Relaxed surfaces of NdPtSn (P-62m)

Miller indices refer to the conventional cell with roughly a = 7.6 Å, c = 4.1 Å. A slab's termination, or an adsorbate's site, needn't be the most stable one. Unless it was free, the lattice is the bulk crystal's, which may come from another functional.

A (11-21) slab (9 Nd, 9 Pt and 9 Sn atoms), relaxed in RPBE with the first 14 atoms held:
27
Lattice="8.7736 0 0 -1.3998 8.6612 0 0 0 22.6064" pbc="T T F"
Sn 5.554 6.523 6.471
Pt 7.32 8.598 6.733
Sn 2.716 0.626 7.027
Sn 0.184 2.781 7.027
Nd 3.436 4.035 7.147
Nd 6.014 0.997 7.653
Nd 0.025 6.096 7.653
Pt 6.388 4.106 7.964
Pt 3.034 6.962 7.964
Pt 1.991 2.339 9.345
Sn 0.137 0.161 9.362
Nd 5.37 6.307 9.86
Sn 4.704 2.916 10.044
Sn 2.129 5.109 10.044
Nd 7.99 3.294 10.414
Nd 1.977 8.413 10.414
Pt 6.367 0.615 10.743
Pt -0.409 6.384 10.743
Pt 4.045 4.751 12.102
Sn 2.128 2.5 12.339
Nd 7.333 8.614 12.608
Sn 6.636 5.315 13.09
Sn 4.188 7.399 13.09
Nd 5.349 2.089 13.175
Nd 1.209 5.614 13.175
Pt 8.28 3.026 13.255
Pt 1.666 8.656 13.255

A (11-21) slab (9 Nd, 9 Pt and 9 Sn atoms), relaxed in RPBE with the first 15 atoms held:
27
Lattice="8.7736 0 0 -1.3998 8.6612 0 0 0 22.6064" pbc="T T F"
Pt 3.07 0.003 6.786
Pt -0.487 3.031 6.786
Nd 5.352 2.096 6.912
Nd 1.216 5.618 6.912
Sn 6.635 5.328 6.991
Sn 4.201 7.4 6.991
Nd 7.337 8.619 7.482
Sn 2.135 2.508 7.738
Pt 4.051 4.758 7.999
Pt 6.378 0.621 9.345
Pt -0.404 6.396 9.345
Nd 7.991 3.296 9.603
Nd 1.979 8.414 9.603
Sn 4.704 2.916 10.062
Sn 2.129 5.109 10.062
Nd 5.39 6.331 10.182
Pt 1.982 2.328 10.637
Sn 0.188 0.221 10.677
Pt 6.4 4.132 12.123
Pt 3.058 6.977 12.123
Nd 6.04 1.01 12.435
Nd 0.034 6.124 12.435
Nd 3.45 4.052 12.924
Sn 2.731 0.661 13.037
Sn 0.217 2.801 13.037
Pt 7.334 8.615 13.308
Sn 5.565 6.537 13.589

A (11-21) slab with O added as an adsorbate (9 Nd, 1 O, 9 Pt and 9 Sn atoms), relaxed in RPBE with the first 15 atoms held:
28
Lattice="8.7736 0 0 -1.3998 8.6612 0 0 0 22.6064" pbc="T T F"
Pt 3.07 0.003 6.786
Pt -0.487 3.031 6.786
Nd 5.352 2.096 6.912
Nd 1.216 5.618 6.912
Sn 6.635 5.328 6.991
Sn 4.201 7.4 6.991
Nd 7.337 8.619 7.482
Sn 2.135 2.508 7.738
Pt 4.051 4.758 7.999
Pt 6.378 0.621 9.345
Pt -0.404 6.396 9.345
Nd 7.991 3.296 9.603
Nd 1.979 8.414 9.603
Sn 4.704 2.916 10.062
Sn 2.129 5.109 10.062
Nd 5.401 6.312 10.171
Sn 0.205 0.148 10.69
Pt 1.95 2.342 10.69
Pt 6.456 4.138 12.096
Pt 3.107 7.052 12.096
Nd 6.003 0.982 12.411
Nd 0.138 6.099 12.614
Sn 0.087 2.713 12.938
Sn 2.734 0.656 13.046
Nd 3.317 4.089 13.011
Pt 7.348 8.594 13.353
Sn 5.591 6.529 13.566
O 1.208 4.402 13.755

A (11-21) slab with O added as an adsorbate (9 Nd, 1 O, 9 Pt and 9 Sn atoms), relaxed in RPBE with the first 14 atoms held:
28
Lattice="8.7736 0 0 -1.3998 8.6612 0 0 0 22.6064" pbc="T T F"
Sn 5.554 6.523 6.471
Pt 7.32 8.598 6.733
Sn 2.716 0.626 7.027
Sn 0.184 2.781 7.027
Nd 3.436 4.035 7.147
Nd 6.014 0.997 7.653
Nd 0.025 6.096 7.653
Pt 6.388 4.106 7.964
Pt 3.034 6.962 7.964
Pt 1.991 2.339 9.345
Sn 0.137 0.161 9.362
Nd 5.37 6.307 9.86
Sn 4.704 2.916 10.044
Sn 2.129 5.109 10.044
Nd 8.007 3.233 10.389
Nd 1.962 8.413 10.448
Pt 6.376 0.6 10.659
Pt -0.422 6.343 10.7
Pt 3.971 4.706 12.09
Sn 2.136 2.501 12.339
Sn 6.547 5.189 12.921
Nd -1.3 8.513 12.881
Sn 4.199 7.424 12.972
Nd 5.376 2.035 13.145
Pt -0.465 3.046 13.242
Pt 3.188 0.132 13.307
Nd 1.083 5.696 13.318
O 0.068 7.434 14.219

A (11-21) slab with CO added as an adsorbate (1 C, 9 Nd, 1 O, 9 Pt and 9 Sn atoms), relaxed in RPBE with the first 15 atoms held:
29
Lattice="8.7736 0 0 -1.3998 8.6612 0 0 0 22.6064" pbc="T T F"
Pt 3.07 0.003 6.786
Pt -0.487 3.031 6.786
Nd 5.352 2.096 6.912
Nd 1.216 5.618 6.912
Sn 6.635 5.328 6.991
Sn 4.201 7.4 6.991
Nd 7.337 8.619 7.482
Sn 2.135 2.508 7.738
Pt 4.051 4.758 7.999
Pt 6.378 0.621 9.345
Pt -0.404 6.396 9.345
Nd 7.991 3.296 9.603
Nd 1.979 8.414 9.603
Sn 4.704 2.916 10.062
Sn 2.129 5.109 10.062
Nd 5.397 6.339 10.167
Pt 1.983 2.329 10.632
Sn 0.175 0.206 10.791
Pt 6.397 4.103 12.117
Pt 3.03 6.969 12.118
Nd 6.033 0.989 12.412
Nd 0.013 6.118 12.414
Nd 3.403 3.997 12.94
Sn 2.757 0.627 12.981
Sn 0.18 2.826 12.977
Sn 5.467 6.418 13.539
Pt 7.327 8.618 13.532
C 8.734 0.001 15.426
O 8.745 0.04 16.59

A (11-21) slab with CO added as an adsorbate (1 C, 9 Nd, 1 O, 9 Pt and 9 Sn atoms), relaxed in RPBE with the first 14 atoms held:
29
Lattice="8.7736 0 0 -1.3998 8.6612 0 0 0 22.6064" pbc="T T F"
Sn 5.554 6.523 6.471
Pt 7.32 8.598 6.733
Sn 2.716 0.626 7.027
Sn 0.184 2.781 7.027
Nd 3.436 4.035 7.147
Nd 6.014 0.997 7.653
Nd 0.025 6.096 7.653
Pt 6.388 4.106 7.964
Pt 3.034 6.962 7.964
Pt 1.991 2.339 9.345
Sn 0.137 0.161 9.362
Nd 5.37 6.307 9.86
Sn 4.704 2.916 10.044
Sn 2.129 5.109 10.044
Nd 8.001 3.294 10.394
Nd 1.974 8.408 10.434
Pt 6.373 0.618 10.71
Pt -0.391 6.377 10.754
Pt 4.011 4.766 12.103
Sn 2.161 2.453 12.318
Nd 7.319 8.583 12.622
Sn 4.135 7.466 12.987
Sn 6.599 5.282 13.083
Nd 5.348 2.085 13.178
Pt 8.28 2.989 13.219
Nd 1.193 5.517 13.256
Pt 1.579 8.656 13.52
C 0.933 7.8 15.094
O 0.707 6.849 15.779

A (11-21) slab with C added as an adsorbate (1 C, 9 Nd, 9 Pt and 9 Sn atoms), relaxed in RPBE with the first 15 atoms held:
28
Lattice="8.7736 0 0 -1.3998 8.6612 0 0 0 22.6064" pbc="T T F"
Pt 3.07 0.003 6.786
Pt -0.487 3.031 6.786
Nd 5.352 2.096 6.912
Nd 1.216 5.618 6.912
Sn 6.635 5.328 6.991
Sn 4.201 7.4 6.991
Nd 7.337 8.619 7.482
Sn 2.135 2.508 7.738
Pt 4.051 4.758 7.999
Pt 6.378 0.621 9.345
Pt -0.404 6.396 9.345
Nd 7.991 3.296 9.603
Nd 1.979 8.414 9.603
Sn 4.704 2.916 10.062
Sn 2.129 5.109 10.062
Nd 5.428 6.375 10.321
Sn 0.18 0.211 10.645
Pt 1.99 2.338 10.688
Pt 6.301 3.96 12.199
Pt 2.904 6.852 12.199
Nd 6.107 0.889 12.438
Nd -0.096 6.171 12.438
C 6.473 7.603 12.395
Nd 3.275 3.847 12.96
Sn 2.92 0.536 13.122
Sn 0.064 2.968 13.122
Pt 0.265 0.311 13.379
Sn 5.324 6.254 13.709

A (11-21) slab with C added as an adsorbate (1 C, 9 Nd, 9 Pt and 9 Sn atoms), relaxed in RPBE with the first 14 atoms held:
28
Lattice="8.7736 0 0 -1.3998 8.6612 0 0 0 22.6064" pbc="T T F"
Sn 5.554 6.523 6.471
Pt 7.32 8.598 6.733
Sn 2.716 0.626 7.027
Sn 0.184 2.781 7.027
Nd 3.436 4.035 7.147
Nd 6.014 0.997 7.653
Nd 0.025 6.096 7.653
Pt 6.388 4.106 7.964
Pt 3.034 6.962 7.964
Pt 1.991 2.339 9.345
Sn 0.137 0.161 9.362
Nd 5.37 6.307 9.86
Sn 4.704 2.916 10.044
Sn 2.129 5.109 10.044
Nd 8.018 3.216 10.44
Nd 1.896 8.428 10.44
Pt 6.286 0.583 10.668
Pt -0.427 6.298 10.668
Pt 4.132 4.853 12.146
Sn 2.275 2.672 12.176
Nd 6.923 8.131 12.658
Sn 6.784 4.936 13.126
Sn 3.791 7.484 13.126
Nd 5.372 2.003 13.194
Nd 1.12 5.623 13.194
Pt 2.629 0.092 13.361
Pt -0.329 2.61 13.361
C 1.052 1.236 13.724

A (11-21) slab (9 Nd, 9 Pt and 9 Sn atoms), relaxed in RPBE with the first 14 atoms held:
27
Lattice="8.7736 0 0 -1.3998 8.6612 0 0 0 22.6064" pbc="T T F"
Sn 5.554 6.523 6.471
Pt 7.32 8.598 6.733
Sn 2.716 0.626 7.027
Sn 0.184 2.781 7.027
Nd 3.436 4.035 7.147
Nd 6.014 0.997 7.653
Nd 0.025 6.096 7.653
Pt 6.388 4.106 7.964
Pt 3.034 6.962 7.964
Pt 1.991 2.339 9.345
Sn 0.137 0.161 9.362
Nd 5.37 6.307 9.86
Sn 4.704 2.916 10.044
Sn 2.129 5.109 10.044
Nd 7.991 3.297 10.412
Nd 1.98 8.415 10.412
Pt 6.367 0.619 10.74
Pt -0.405 6.384 10.74
Pt 4.046 4.753 12.104
Sn 2.127 2.498 12.341
Nd 7.337 8.618 12.609
Sn 6.643 5.319 13.094
Sn 4.191 7.407 13.094
Nd 5.353 2.1 13.175
Nd 1.219 5.619 13.175
Pt 8.282 3.029 13.258
Pt 1.669 8.659 13.258

A (11-21) slab with CH3 added as an adsorbate (1 C, 3 H, 9 Nd, 9 Pt and 9 Sn atoms), relaxed in RPBE with the first 14 atoms held:
31
Lattice="8.7736 0 0 -1.3998 8.6612 0 0 0 22.6064" pbc="T T F"
Sn 5.554 6.523 6.471
Pt 7.32 8.598 6.733
Sn 2.716 0.626 7.027
Sn 0.184 2.781 7.027
Nd 3.436 4.035 7.147
Nd 6.014 0.997 7.653
Nd 0.025 6.096 7.653
Pt 6.388 4.106 7.964
Pt 3.034 6.962 7.964
Pt 1.991 2.339 9.345
Sn 0.137 0.161 9.362
Nd 5.37 6.307 9.86
Sn 4.704 2.916 10.044
Sn 2.129 5.109 10.044
Nd 7.992 3.271 10.401
Nd 1.981 8.417 10.46
Pt 6.388 0.612 10.715
Pt -0.406 6.37 10.737
Pt 3.997 4.737 12.103
Sn 2.159 2.469 12.332
Nd 7.368 8.589 12.657
Sn 6.587 5.267 13.04
Sn 4.164 7.442 13.023
Nd 5.329 2.041 13.164
Pt -0.462 3.029 13.236
Nd 1.196 5.632 13.214
Pt 1.55 8.629 13.416
C 0.387 7.77 15.119
H -0.719 7.843 15.197
H 0.598 6.752 15.514
H 0.781 8.445 15.894
